Relaxed structures: amorphous SiO2/HfO2 with an oxide layer of 50% Ho and 50% In

Each slab has the added oxide between SiO2 below and HfO2 above. Learned potentials melted, quenched and relaxed it. DFT then relaxed only its middle, for up to 12 steps.

A slab (Hf24Ho4In4O108Si24), relaxed in r2SCAN:
164
Lattice="10.5 0 0 0 10.5 0 0 0 29" pbc="T T F"
O 0.125 0.099 5.104
O 0.422 7.996 5.161
O 2.744 9.601 5.311
O 8.546 9.056 5.407
O 8.246 1.367 5.528
Si 1.164 9.407 5.569
O 7.656 3.997 5.712
O 8.871 6.288 5.671
Si 9.131 0.048 5.81
Si 9.46 7.758 5.891
O 6.388 6.367 6.248
O 4.395 0.877 6.26
O 4.925 8.612 6.325
Si 7.702 5.45 6.447
Si 7.792 2.586 6.518
Si 3.871 9.848 6.495
O 3.899 6.18 6.968
Si 5.206 7.167 7.008
O 3.931 3.467 7.072
O 6.352 2.299 7.171
O 1.158 9.436 7.181
Si 4.771 2.083 7.304
O 9.299 10.493 7.44
O 9.624 7.905 7.527
O 8.867 2.793 7.729
Si 3.706 4.853 7.904
Si 10.282 9.322 7.987
O 7.91 5.144 8.052
O 3.472 9.816 8.083
O 2.251 5.004 8.602
O 5.641 7.363 8.573
O 4.45 1.598 8.817
Si 8.786 3.986 8.84
O 10.318 4.325 9.15
O 4.784 5.007 9.154
Si 3.652 0.296 9.347
O 0.197 9.328 9.537
Si 1.243 4.627 9.812
Si 5.052 6.486 9.796
O 2.192 0.575 9.972
O 8.019 3.593 10.175
O 4.685 10.186 10.441
O 3.644 6.981 10.466
Si 1.14 10.021 10.684
O 6.957 1.238 10.76
O 1.824 3.414 10.758
O 0.96 5.874 10.824
O 6.132 6.74 10.966
Si 5.869 0.232 11.4
Si 7.601 2.621 11.387
O 2.217 8.976 11.37
O 0.137 0.1 11.737
Si 3.151 7.756 11.806
O 6.616 9.361 11.85
O 6.359 3.405 12.13
Si 6.125 7.851 12.147
O 8.744 2.367 12.442
Si 2.208 3.27 12.35
Si 0.961 5.936 12.438
O 3.809 3.499 12.531
O 5.165 1.096 12.62
O 4.55 8.018 12.693
O 2.204 6.911 12.838
Si 5.158 2.703 12.941
O 1.322 4.474 13.046
O 10.028 6.495 12.976
O 1.887 1.908 13.144
O 7.204 7.187 13.136
In 10.3 1.398 13.246
Si 8.584 6.576 13.739
O 8.214 5.147 14.321
O 5.439 2.886 14.548
O 8.904 7.789 14.83
O 0.174 0.083 14.891
O 6.595 9.435 14.925
O 10.44 2.664 15.11
In 6.404 4.678 15.097
Ho 2.279 0.939 15.289
O 4.81 6.051 15.313
O 4.295 0.162 15.414
In 6.099 0.959 15.687
O 1.57 5.879 15.664
Ho 4.521 8.437 15.699
Si 7.766 8.641 15.685
Ho 0.572 7.776 15.945
O 7.875 1.828 15.989
O 2.368 9.104 16.004
O 2.463 3.005 16.168
In 3.339 4.931 16.187
Hf 0.284 4.306 16.299
Hf 9.741 1.175 16.365
O 8.723 9.593 16.577
O 9.573 5.877 16.717
O 6.927 7.702 16.728
O 6.891 4.428 17.061
O 1.202 0.855 17.441
O 9.809 3.066 17.591
O 4.091 8.292 17.839
Hf 7.844 6.047 17.854
O 6.385 0.678 17.964
O 4.041 4.12 17.987
O 1.007 8.077 17.974
O 1.333 4.413 18.078
O 3.637 0.886 18.171
Hf 2.433 9.61 18.19
O 9.016 0.762 18.314
Hf 2.513 2.667 18.326
Ho 7.723 2.7 18.263
Hf 7.813 9.621 18.568
O 8.693 7.739 18.738
O 8.479 4.807 19.226
O 6.107 6.21 19.16
Hf 5.061 0.866 19.596
Hf 10.368 4.212 19.602
O 6.101 2.711 19.695
Hf 5.005 4.468 19.684
Hf 4.853 7.794 19.66
Hf 10.446 7.984 19.696
O 6.205 9.386 19.737
Hf 10.369 0.928 19.799
O 1.104 2.493 19.791
O 1.083 9.787 19.772
O 0.274 6.112 20.01
O 3.669 2.66 20.107
O 3.655 9.56 20.072
O 9.032 2.523 20.22
O 3.757 6.112 20.197
O 9.008 9.691 20.22
O 4.852 0.851 21.805
O 10.104 0.852 21.817
O 4.852 4.358 21.81
O 10.104 4.355 21.818
O 10.105 7.849 21.817
O 4.852 7.851 21.807
O 2.325 0.851 22.003
O 7.577 0.852 22.007
O 2.323 4.355 21.997
O 7.578 4.353 22.007
O 2.322 7.849 22.003
O 7.576 7.853 22.009
Hf 3.442 2.604 22.285
Hf 8.694 2.602 22.297
Hf 3.443 6.102 22.29
Hf 8.694 6.104 22.301
Hf 3.44 9.6 22.287
Hf 8.692 9.603 22.299
Hf 0.86 0.851 23.398
Hf 6.103 0.851 23.392
Hf 0.86 4.351 23.399
Hf 6.106 4.353 23.395
Hf 0.858 7.85 23.401
Hf 6.102 7.852 23.395
O 2.007 2.604 23.814
O 4.81 2.603 23.759
O 7.251 2.602 23.819
O 10.064 2.602 23.772
O 2.006 6.097 23.821
O 4.808 6.111 23.768
O 7.25 6.101 23.823
O 10.062 6.108 23.778
O 2.008 9.599 23.82
O 4.809 9.604 23.76
O 7.251 9.603 23.823
O 10.065 9.604 23.77

A slab (Hf24Ho4In4O108Si24), relaxed in r2SCAN:
164
Lattice="10.5 0 0 0 10.5 0 0 0 29" pbc="T T F"
O 7.008 1.477 5.176
O 7.602 4.289 5.209
O 7.91 9.407 5.262
O 3.692 1.853 5.377
O 8.846 6.849 5.435
O 3.615 4.779 5.477
O 2.352 7.379 5.552
O 5.194 10.15 5.581
O 0.074 8.82 5.785
Si 6.789 10.482 5.821
Si 7.038 2.917 5.946
O 2.514 9.981 5.879
Si 9.007 8.393 5.988
Si 3.836 0.393 6.131
Si 3.943 3.288 6.131
Si 7.943 5.652 6.082
Si 2.973 6.073 6.3
Si 1.629 8.667 6.273
O 6.534 6.389 6.394
O 5.534 3.272 6.487
O 8.116 2.613 7.112
O 1.665 5.462 7.051
O 4.109 6.675 7.306
O 2.869 3.189 7.361
O 8.678 5.124 7.446
O 6.96 10.434 7.442
O 8.649 8.45 7.586
O 3.984 0.674 7.736
O 0.127 3.354 7.665
Si 5.672 6.67 7.725
Si 1.584 4.051 7.829
O 1.655 8.47 7.899
Si 9.042 3.619 7.96
O 6.181 8.06 8.421
Si 7.398 9.168 8.362
O 5.913 5.393 8.694
O 1.642 0.583 8.872
Si 3.291 0.657 9.182
Si 1.688 9.454 9.186
O 1.708 4.274 9.437
O 8.778 3.413 9.539
O 3.221 9.595 9.793
O 7.71 9.487 9.885
O 4.019 1.75 10.079
O 0.51 8.968 10.148
Si 6.311 5.422 10.28
O 10.419 5.984 10.444
O 7.702 6.257 10.539
O 7.27 1.399 10.58
Si 7.787 2.897 10.706
O 6.505 3.879 10.752
Si 1.174 4.983 10.764
O 5.096 5.99 11.183
Si 7.748 10.459 11.18
Si 9.119 6.463 11.31
O 2.462 5.7 11.416
O 9.334 0.024 11.583
Si 10.325 9.244 11.577
O 0.583 3.947 11.888
O 9.374 7.948 11.866
In 4.038 2.005 12.043
O 8.58 2.994 12.118
Si 3.88 5.605 12.185
O 2.131 1.402 12.353
O 6.854 10.053 12.432
Si 9.687 4.002 12.696
O 9.08 5.516 12.651
O 0.982 9.44 12.675
O 4.129 4.096 12.845
Si 1.67 0.264 13.377
O 3.827 6.688 13.394
O 5.194 1.794 13.752
O 2.958 10.311 14.234
O 0.476 0.849 14.327
O 9.886 3.659 14.263
Ho 6.521 0.079 14.434
O 2.088 5.174 14.649
Hf 4.521 3.372 14.879
Si 3.273 6.281 14.876
O 8.104 1.331 15.252
O 8.623 9.131 15.273
Hf 1.069 3.686 15.421
O 4.529 5.387 15.51
Hf 9.726 0.239 15.693
O 2.862 2.752 15.694
O 2.78 7.451 15.818
O 5.328 9.372 15.911
Ho 8.287 3.395 15.976
In 3.043 9.45 16.015
O 6.015 2.932 16.149
O 7.45 5.433 16.143
Ho 8.751 7.147 16.1
O 10.394 2.255 16.52
O 0.026 5.101 16.507
O 0.813 9.585 16.647
In 5.681 5.605 17.342
O 7.292 7.763 17.596
Hf 5.712 9.047 17.832
O 3.854 10.488 17.853
O 6.638 0.328 17.99
O 9.271 0.286 18.041
Ho 5.178 1.964 17.99
O 4.518 4.023 18.082
O 4.59 7.324 18.089
O 9.774 7.323 18.147
O 8.96 3.693 18.175
Hf 10.403 2.079 18.517
Hf 0.134 5.367 18.484
Hf 0.223 9.252 18.518
O 1.175 3.568 18.868
O 1.882 6.036 18.977
O 1.144 0.636 19.115
O 6.945 5.616 19.241
O 1.887 8.752 19.398
Hf 8.059 7.388 19.542
Hf 7.842 0.333 19.614
O 6.738 2.247 19.588
In 3.105 3.979 19.586
Hf 3.322 7.266 19.646
Hf 2.976 0.101 19.695
Hf 7.807 3.894 19.8
O 6.884 9.008 19.768
O 3.876 1.937 19.967
O 9.388 5.537 20.142
O 9.385 9.096 20.119
O 9.253 2.017 20.188
O 4.261 9.087 20.189
O 4.213 5.6 20.286
O 2.928 0.313 21.819
O 8.178 0.296 21.818
O 2.929 3.807 21.812
O 8.178 3.797 21.813
O 2.928 7.315 21.816
O 8.178 7.299 21.816
O 0.207 0.306 22.014
O 5.457 0.304 22.011
O 0.207 3.804 22.014
O 5.457 3.804 22.008
O 0.205 7.309 22.015
O 5.457 7.307 22.01
Hf 4.342 2.055 22.297
Hf 9.593 2.053 22.3
Hf 4.345 5.556 22.294
Hf 9.595 5.553 22.299
Hf 4.341 9.056 22.301
Hf 9.591 9.056 22.303
Hf 1.678 0.309 23.405
Hf 6.927 0.299 23.403
Hf 1.683 3.806 23.4
Hf 6.93 3.799 23.398
Hf 1.68 7.309 23.402
Hf 6.928 7.299 23.401
O 8.222 2.048 23.771
O 0.532 2.058 23.83
O 2.976 2.062 23.774
O 5.781 2.052 23.825
O 8.227 5.543 23.771
O 0.538 5.558 23.825
O 2.978 5.559 23.766
O 5.785 5.553 23.822
O 8.222 9.044 23.777
O 0.53 9.061 23.831
O 2.973 9.06 23.776
O 5.78 9.052 23.829

A slab (Hf24Ho4In4O108Si24), relaxed in r2SCAN:
164
Lattice="10.5 0 0 0 10.5 0 0 0 29" pbc="T T F"
O 0.666 5.363 5.149
O 9.705 2.914 5.231
O 2.442 7.147 5.519
O 4.953 0.424 5.59
O 10.183 0.298 5.658
O 7.594 1.298 5.669
O 0.193 8.203 5.755
O 2.316 9.972 5.756
Si 9.18 1.547 6.008
Si 10.303 4.247 5.965
O 4.221 5.457 5.997
Si 0.956 6.766 5.972
O 5.508 2.968 6.125
O 4.506 8.368 6.218
Si 0.749 9.684 6.221
Si 6.073 1.426 6.272
O 6.653 5.391 6.263
Si 3.874 9.891 6.293
O 9.153 5.271 6.423
Si 3.725 6.947 6.455
Si 5.353 4.503 6.642
O 0.578 3.699 7.286
Si 7.882 5.614 7.268
O 9.308 1.839 7.606
O 0.909 6.389 7.572
O 6.154 0.969 7.837
O 7.91 7.113 7.919
O 0.769 9.697 7.855
O 3.804 10.355 7.857
O 3.369 6.848 8.051
O 5.13 4.514 8.263
Si 10.492 2.656 8.382
O 7.689 4.542 8.489
Si 4.909 0.551 8.806
O 1.204 1.643 8.759
Si 2.011 6.292 8.757
Si 0.977 0.084 9.177
Si 6.282 4.906 9.293
O 4.33 1.874 9.544
O 2.253 4.852 9.474
O 6.161 6.522 9.583
Si 7.668 7.173 9.632
O 9.964 3.36 9.722
O 1.61 7.306 9.955
O 4.965 9.949 10.032
O 2.236 10.035 9.989
O 10.173 0.026 10.144
O 8.305 8.471 10.271
O 6.429 4.198 10.712
Si 3.561 9.909 10.887
O 8.179 6.125 11.019
Si 2.43 4.6 11.086
Si 4.276 2.056 11.173
Si 10.203 3.386 11.325
O 3.464 3.42 11.391
Si 2.18 7.399 11.481
Si 9.728 0.552 11.614
O 8.132 0.779 11.677
O 5.804 1.918 11.654
O 0.956 4.317 11.695
O 3.354 8.533 11.702
O 3.516 0.746 11.833
Si 7.536 4.773 11.77
O 2.916 5.979 11.789
O 0.039 1.921 11.902
O 8.843 3.871 12.016
In 9.289 8.026 12.091
O 0.927 7.772 12.409
Si 6.788 1.005 12.551
O 10.136 9.988 12.753
O 6.138 10.14 13.039
O 6.731 4.692 13.181
O 8.108 7.787 13.697
O 7.127 2.048 13.811
O 4.618 3.018 13.909
In 1.401 9.557 13.921
Si 6.146 3.438 14.065
O 3.253 8.778 14.71
In 5.249 9.357 14.663
O 1.831 0.869 14.928
O 0.439 8.208 15.143
O 9.308 2.788 15.443
In 8.866 8.482 15.398
Ho 3.76 2.072 15.635
O 6.434 3.576 15.65
O 5.724 0.781 15.883
O 9.229 0.221 15.957
Hf 7.681 1.751 16.031
Hf 0.479 1.981 15.989
O 1.998 3.324 15.975
Ho 2.222 7.498 16.236
O 6.186 8.683 16.326
O 3.431 5.791 16.768
O 8.616 8.295 17.41
O 0.578 5.844 17.509
O 3.82 0.696 17.639
O 4.056 3.276 17.629
Ho 5.915 4.56 17.65
O 7.774 5.658 17.575
O 0.712 0.741 17.713
O 7.75 2.97 17.729
Hf 2.255 4.536 17.71
O 3.703 8.615 17.683
Hf 5.591 10.007 17.728
O 7.53 0.382 17.846
O 0.337 3.235 17.758
O 0.87 8.663 17.777
Hf 9.462 9.988 18.04
Hf 9.385 4.724 18.132
Hf 2.307 10.047 18.36
O 5.567 6.191 19.02
Ho 7.582 7.291 19.095
O 2.398 6.251 19.243
Hf 4.073 2.156 19.325
Hf 0.6 7.281 19.309
Hf 4.084 7.386 19.326
O 5.681 0.936 19.393
Hf 7.477 1.914 19.41
Hf 0.538 2.114 19.426
O 9.35 0.958 19.518
O 9.471 6.135 19.546
O 5.767 8.791 19.497
O 2.289 3.538 19.639
O 2.319 1.003 19.739
O 5.865 3.439 19.706
O 9.342 3.5 19.816
O 9.493 8.796 19.75
O 2.342 8.764 19.882
O 0.591 2.384 21.441
O 4.094 2.382 21.436
O 7.593 2.386 21.435
O 0.6 7.635 21.423
O 4.094 7.633 21.433
O 7.593 7.635 21.426
O 0.599 4.909 21.625
O 4.097 4.909 21.626
O 7.597 4.913 21.624
O 0.598 10.164 21.619
O 4.099 10.16 21.632
O 7.595 10.163 21.627
Hf 2.348 3.794 21.919
Hf 5.847 3.795 21.915
Hf 9.346 3.797 21.92
Hf 2.346 9.046 21.911
Hf 5.847 9.047 21.917
Hf 9.347 9.05 21.905
Hf 0.596 1.129 23.021
Hf 4.098 1.132 23.021
Hf 7.597 1.134 23.019
Hf 0.6 6.386 23.009
Hf 4.098 6.38 23.016
Hf 7.598 6.385 23.012
O 2.346 2.426 23.395
O 5.845 2.426 23.39
O 9.34 2.43 23.397
O 2.349 5.236 23.441
O 5.848 5.234 23.44
O 9.349 5.24 23.439
O 2.341 7.678 23.386
O 5.85 7.675 23.389
O 9.348 7.681 23.376
O 2.343 10.484 23.44
O 5.849 10.484 23.448
O 9.349 10.486 23.437

A slab (Hf24Ho4In4O108Si24), relaxed in r2SCAN:
164
Lattice="10.5 0 0 0 10.5 0 0 0 29" pbc="T T F"
O 6.724 8.22 5.03
O 9.567 7.525 5.051
O 1.742 6.793 5.507
O 4.538 7.1 5.551
Si 8.147 7.855 5.819
Si 0.199 6.823 6.029
Si 5.357 8.448 5.968
O 7.968 3.675 6.199
O 10.166 5.298 6.279
Si 3.17 6.574 6.279
O 4.016 9.436 6.31
O 6.979 1.038 6.492
O 5.403 3.307 6.48
O 3.407 5.007 6.531
O 8.493 9.266 6.601
O 7.877 6.436 6.664
Si 6.842 2.643 6.827
Si 8.683 5.002 6.885
O 6.141 8.973 7.325
Si 7.304 10.127 7.313
Si 4.506 4.257 7.446
O 0.11 7.643 7.431
O 3.148 7.397 7.684
Si 3.329 9.028 7.758
O 1.824 9.548 8.008
O 6.963 2.756 8.437
O 5.345 5.358 8.36
O 3.683 3.305 8.457
O 8.854 4.557 8.458
Si 0.592 8.653 8.595
O 7.638 0.006 8.839
O 9.391 1.949 9.085
O 4.172 9.455 9.074
O 10.077 9.801 9.078
Si 8.327 3.215 9.236
Si 9.034 0.436 9.472
Si 5.413 5.934 9.85
O 0.986 7.836 9.913
O 6.913 6.37 10.045
Si 3.723 3.43 10.133
O 4.383 7.125 10.311
O 2.27 4.101 10.449
Si 4.681 8.747 10.474
O 4.903 4.546 10.659
O 7.923 3.35 10.772
O 8.706 0.438 11.054
O 4.228 2.235 11.149
O 6.144 8.948 11.106
O 10.325 4.753 11.531
In 7.597 7.508 11.548
O 3.631 9.353 11.619
O 0.734 10.402 11.742
Si 1.423 4.515 11.763
Ho 1.641 8.346 11.828
Si 9.668 10.139 12.036
Ho 6.307 3.286 12.07
O 9.309 8.542 12.111
O 7.775 5.527 12.407
O 2.095 5.928 12.408
In 4.111 0.585 12.701
Si 9.175 4.799 12.719
O 6.205 1.132 12.936
O 1.625 3.388 12.868
In 0.532 1.778 13.306
O 9.493 0.329 13.523
O 9.013 3.348 13.528
O 4.148 4.897 13.679
O 9.861 5.771 13.834
O 0.919 8.203 13.839
Si 2.884 5.902 13.86
O 2.43 0.717 13.951
Si 6.699 0.161 14.207
O 7.514 9.214 14.204
O 6.453 3.749 14.275
O 3.468 7.356 14.326
O 5.18 9.996 14.473
In 9.61 8.889 14.566
Si 5.324 4.781 14.891
O 1.713 5.669 15.064
O 5.899 6.296 15.075
O 7.38 1.171 15.327
Si 0.022 5.749 15.275
O 0.708 1.99 15.389
Hf 8.207 2.99 15.446
Hf 5.25 8.153 15.382
Si 1.767 0.777 15.506
Ho 1.796 7.981 15.819
O 0.867 9.926 15.799
O 10.182 7.182 15.984
O 4.414 4.274 16.104
O 10.021 4.495 16.176
O 3.009 0.798 16.562
O 7.097 3.964 16.681
O 3.783 8.575 16.742
O 6.621 8.64 16.741
O 9.14 2.639 17.747
Ho 3.361 4.674 17.824
O 1.479 5.974 17.977
O 5.212 5.994 18.149
Hf 3.213 10.034 18.066
Hf 10.339 4.295 18.244
O 1.384 8.745 18.239
Hf 7.056 9.707 18.239
O 9.056 10.284 18.213
O 5.256 0.207 18.268
O 1.192 0.513 18.343
O 1.728 3.349 18.441
Hf 6.608 4.505 18.445
O 8.57 5.434 18.408
O 4.791 3.359 18.847
Si 0.073 9.773 18.82
Hf 8.755 1.734 19.509
O 6.941 8.166 19.453
O 3.54 8.399 19.535
O 7.101 2.884 19.618
Hf 1.614 7.105 19.575
O 10.059 8.33 19.601
Hf 5.331 1.682 19.694
Hf 1.481 1.891 19.722
Hf 5.029 7.102 19.747
Hf 8.621 6.867 19.763
O 3.357 0.874 19.984
O 10.246 3 19.991
O 7.04 0.442 20.11
O 3.331 5.85 20.117
O 10.458 5.787 20.137
O 10.39 0.344 20.224
O 6.824 5.746 20.241
O 1.639 1.66 21.825
O 5.151 1.661 21.822
O 8.644 1.667 21.822
O 1.648 6.909 21.817
O 5.143 6.912 21.819
O 8.643 6.915 21.816
O 1.645 4.38 22.013
O 5.144 4.382 22.009
O 8.644 4.387 22.017
O 1.642 9.632 22.014
O 5.143 9.634 22.018
O 8.643 9.637 22.013
Hf 3.393 0.246 22.305
Hf 6.893 0.252 22.307
Hf 10.393 0.252 22.306
Hf 3.394 5.498 22.3
Hf 6.893 5.501 22.299
Hf 10.395 5.499 22.3
Hf 1.643 2.913 23.407
Hf 5.145 2.915 23.404
Hf 8.644 2.914 23.408
Hf 1.642 8.16 23.403
Hf 5.143 8.161 23.406
Hf 8.642 8.165 23.401
O 3.396 1.618 23.774
O 6.898 1.62 23.782
O 10.391 1.619 23.783
O 3.394 4.06 23.83
O 6.891 4.063 23.828
O 10.395 4.062 23.831
O 3.394 6.865 23.775
O 6.892 6.869 23.774
O 10.396 6.868 23.771
O 3.39 9.308 23.833
O 6.893 9.31 23.831
O 10.391 9.309 23.83

A slab (Hf24Ho4In4O108Si24), relaxed in r2SCAN:
164
Lattice="10.5 0 0 0 10.5 0 0 0 29" pbc="T T F"
O 8.241 4.316 5.134
O 5.349 4.508 5.267
O 0.232 5.026 5.254
O 10.277 2.437 5.656
O 2.716 5.594 5.668
O 0.695 7.567 5.724
Si 9.689 3.949 5.84
Si 6.854 4.629 5.949
O 0.072 10.287 5.902
O 8.18 1.117 6.096
Si 1.188 6.043 6.071
O 2.595 9.152 6.083
Si 3.985 4.705 6.193
O 5.634 1.477 6.316
O 3.477 3.138 6.431
Si 0.996 9.025 6.391
Si 9.772 1.103 6.454
O 6.851 6.189 6.459
O 5.046 8.304 6.896
Si 7.044 1.832 7.011
Si 4.295 1.884 7.128
O 6.988 3.467 7.101
Si 3.743 9.258 7.232
O 3.729 0.395 7.446
O 4.532 5.652 7.443
Si 5.669 6.847 7.398
O 9.613 4.097 7.467
O 0.929 5.877 7.682
O 0.747 9.041 8.001
O 9.845 1.242 8.106
O 7.288 1.22 8.507
O 4.702 2.615 8.513
Si 10.188 5.199 8.506
O 3.22 8.6 8.625
O 8.946 6.193 8.79
O 6.398 7.083 8.823
Si 1.713 8.473 9.242
Si 8.742 1.21 9.307
Si 7.397 5.996 9.446
Si 4.867 3.859 9.546
O 6.354 4.646 9.485
O 3.418 4.648 9.602
O 0.222 4.603 9.904
O 1.938 6.99 9.881
O 9.061 10.306 10.1
O 8.98 2.417 10.318
O 1.085 9.339 10.467
Si 3.017 5.948 10.556
O 7.487 6.414 10.997
O 4.973 3.275 11.088
O 4.451 6.44 11.068
In 0.28 2.963 11.177
Si 10.237 9.949 11.163
O 2.136 5.503 11.886
O 2.373 2.449 12.027
O 0.197 0.725 12.066
In 5.858 5.341 12.134
O 9.563 8.827 12.18
Si 3.982 2.645 12.276
In 8.965 6.645 12.355
O 4.652 1.36 12.903
O 7.959 4.866 12.933
O 10.234 3.326 13.19
Si 1.733 6.323 13.215
O 4.252 3.939 13.318
O 2.378 7.822 13.292
O 0.139 6.439 13.459
Si 8.679 3.646 13.741
O 7.681 7.84 13.723
O 5.408 6.408 13.778
Ho 1.41 1.242 13.856
O 7.652 2.435 13.877
Hf 9.135 9.215 14.18
O 3.095 10.243 14.379
Ho 5.406 0.159 14.486
O 2.299 5.425 14.476
Si 2.203 8.909 14.492
O 0.664 9.558 14.454
Si 6.337 7.352 14.617
Si 3.438 4.254 14.698
O 7.807 10.461 14.672
O 2.413 2.979 14.96
O 9.037 3.986 15.329
O 5.538 8.576 15.329
In 0.598 3.877 15.56
O 10.479 1.566 15.735
O 7.115 6.545 15.825
Ho 8.009 1.846 15.899
O 4.425 4.578 15.907
O 2.339 8.117 15.9
O 9.379 8.077 15.977
O 5.798 1.299 16.276
O 0.502 5.698 16.752
Si 8.118 7.36 16.765
Hf 0.723 7.78 16.94
O 8.687 0.248 17.579
O 7.315 8.451 17.636
Hf 10.453 1.123 17.75
O 0.823 3.146 17.733
O 3.435 6.467 17.835
O 1.038 9.839 17.788
O 3.488 2.949 17.879
O 8.842 2.99 17.889
Hf 4.614 4.758 17.88
O 8.737 6.378 17.897
Ho 4.962 8.155 17.868
O 3.955 10.162 17.939
Hf 4.909 1.494 18.065
Hf 10.016 4.718 18.298
O 6.023 3.344 18.406
O 5.961 6.139 18.455
O 0.82 7.411 18.832
O 6.434 1.01 19.273
Hf 7.772 9.948 19.303
Hf 2.473 10.134 19.338
Hf 2.177 3.028 19.411
O 1.163 1.264 19.451
Hf 7.637 2.787 19.477
Hf 2.362 6.45 19.519
Hf 7.452 6.884 19.544
O 1.014 4.787 19.645
O 6.222 8.504 19.731
O 3.624 4.709 19.844
O 3.358 8.288 19.846
O 3.631 1.321 19.901
O 8.593 4.737 19.882
O 8.87 8.334 19.945
O 8.903 1.214 19.953
O 2.426 3.032 21.568
O 7.676 3.026 21.568
O 2.425 6.527 21.567
O 7.675 6.529 21.567
O 2.424 10.026 21.566
O 7.674 10.028 21.569
O 4.954 3.027 21.765
O 10.206 3.027 21.764
O 4.954 6.529 21.763
O 10.204 6.523 21.764
O 4.955 10.028 21.764
O 10.201 10.025 21.764
Hf 3.842 1.276 22.048
Hf 3.84 8.278 22.05
Hf 9.089 8.274 22.05
Hf 9.091 1.277 22.05
Hf 3.84 4.778 22.051
Hf 9.09 4.774 22.051
Hf 1.178 3.026 23.154
Hf 6.428 3.026 23.154
Hf 1.177 6.524 23.154
Hf 6.426 6.527 23.153
Hf 1.177 10.025 23.151
Hf 6.428 10.027 23.155
O 2.474 1.278 23.519
O 7.725 1.28 23.526
O 2.474 4.78 23.526
O 7.722 4.778 23.523
O 2.475 8.276 23.524
O 7.725 8.277 23.526
O 0.033 1.277 23.577
O 5.282 1.276 23.579
O 0.031 4.775 23.58
O 5.281 4.778 23.578
O 0.033 8.275 23.574
O 5.283 8.279 23.577

A slab (Hf24Ho4In4O108Si24), relaxed in r2SCAN:
164
Lattice="10.5 0 0 0 10.5 0 0 0 29" pbc="T T F"
O 6.974 1.133 5.133
O 4.211 0.313 5.313
O 9.504 0.503 5.323
O 8.792 3.213 5.322
O 1.548 0.157 5.357
Si 8.408 1.641 5.721
O 10.424 8.464 5.85
Si 5.689 0.572 5.983
Si 2.854 0.858 6.029
O 9.564 5.928 5.971
Si 0.152 10.073 6.016
O 3.076 2.492 6.104
O 7.142 5.053 6.249
Si 8.686 4.574 6.268
O 6.045 9.573 6.477
Si 9.586 7.378 6.748
O 8.088 7.968 6.847
O 4.683 4.481 6.866
O 5.433 1.809 7.02
Si 4.251 2.934 7.165
Si 5.97 5.375 7.313
O 8.391 1.663 7.356
O 5.741 6.997 7.392
Si 6.633 8.383 7.39
O 2.651 0.529 7.639
O 0.504 2.255 7.694
O 0.215 10.229 7.652
O 9.149 4.119 7.761
Si 9.465 2.589 8.158
Si 1.196 0.878 8.273
O 10.138 7.206 8.281
O 3.826 2.789 8.705
O 6.43 4.784 8.749
O 6.766 9.087 8.832
O 9.213 2.391 9.749
Si 0.103 7.214 9.829
O 1.263 0.819 9.863
O 2.312 4.577 9.941
O 1.758 7.254 9.946
Si 3.482 3.465 10.123
Si 6.52 9.847 10.228
O 7.263 0.785 10.277
Si 6.169 4.782 10.312
O 4.946 10.132 10.439
O 6.253 6.386 10.579
O 9.742 8.284 10.712
Si 7.948 2.192 10.779
O 7.158 3.625 10.839
O 4.704 4.292 10.767
O 0.117 5.79 10.783
Si 1.823 5.845 10.817
O 3.102 2.271 11.121
Si 2.02 1.071 11.282
O 6.896 8.729 11.417
Si 5.927 7.435 11.776
O 2.724 10.2 11.76
Si 4.3 9.865 11.923
O 4.463 8.185 12.078
O 8.271 1.994 12.33
O 1.003 1.587 12.385
O 2.299 5.809 12.351
Si 9.583 8.207 12.351
O 0.667 8.166 12.845
O 8.904 6.846 12.878
O 5.915 6.395 13.007
O 5.014 0.214 13.056
In 9.8 0.968 13.099
O 9.04 9.517 13.158
Ho 0.146 5.324 13.302
Ho 3.881 6.626 14.092
O 0.951 3.673 14.433
Si 1.133 8.198 14.396
Ho 7.486 6.063 14.48
Ho 6.027 1.403 14.566
O 9.082 4.509 14.566
O 2.713 8.42 14.639
O 6.409 3.713 14.923
O 0.674 6.731 14.931
O 9.118 1.24 15.026
O 6.835 9.737 15.164
O 5.507 7.395 15.295
O 0.531 9.387 15.334
In 2.702 3.307 15.509
Hf 8.854 9.591 15.472
O 4.218 1.946 15.625
O 2.962 5.372 15.641
Hf 9.95 3.086 15.748
O 8.48 7.641 15.719
Si 5.81 8.777 16.04
O 1.193 1.825 16.203
O 4.494 9.667 16.305
Si 6.843 3.949 16.449
O 7.184 5.545 16.613
Hf 2.498 9.643 16.585
O 6.53 1.368 16.686
In 1.238 6.136 16.891
O 8.206 3.206 16.971
O 0.048 4.416 17.287
O 2.594 7.891 17.438
O 8.833 10.032 17.353
O 6.514 8.377 17.52
O 5.714 3.695 17.601
Hf 4.769 1.76 17.689
O 2.955 3.063 17.733
Hf 8.156 6.972 17.714
O 10.079 7.449 17.879
O 3.159 0.505 17.959
Hf 1.401 1.611 18.148
O 0.895 10.134 18.114
Hf 7.961 1.277 18.198
O 9.91 2.018 18.206
O 5.984 0.621 18.919
O 1.892 5.686 18.873
O 8.237 5.332 19.022
Hf 9.7 3.866 19.146
Hf 9.996 9.116 19.16
Hf 3.007 7.353 19.325
Hf 3.066 4.14 19.414
O 4.423 5.655 19.438
Hf 6.492 9.309 19.43
In 6.279 4.523 19.459
O 8.107 7.956 19.626
O 8.35 10.438 19.678
O 8.051 2.816 19.753
O 4.656 2.856 19.79
O 1.202 2.998 19.774
O 4.749 8.271 19.823
O 1.208 8.104 19.908
O 2.929 4.069 21.478
O 6.44 4.067 21.48
O 9.936 4.069 21.481
O 2.932 9.317 21.473
O 6.44 9.317 21.474
O 9.935 9.318 21.474
O 2.931 1.54 21.672
O 6.436 1.539 21.67
O 9.933 1.541 21.675
O 2.935 6.789 21.673
O 6.433 6.787 21.669
O 9.932 6.788 21.673
Hf 1.182 2.656 21.964
Hf 4.683 2.654 21.957
Hf 8.185 2.658 21.962
Hf 1.182 7.903 21.955
Hf 4.684 7.904 21.957
Hf 8.184 7.905 21.955
Hf 2.932 0.065 23.059
Hf 6.435 0.068 23.059
Hf 9.933 0.065 23.061
Hf 2.932 5.317 23.064
Hf 6.433 5.32 23.063
Hf 9.932 5.318 23.066
O 1.185 4.021 23.44
O 4.68 4.022 23.428
O 8.188 4.023 23.439
O 1.185 9.268 23.429
O 4.684 9.272 23.428
O 8.186 9.271 23.431
O 1.182 1.211 23.49
O 4.684 1.213 23.482
O 8.183 1.215 23.489
O 1.182 6.465 23.487
O 4.685 6.465 23.49
O 8.179 6.466 23.487
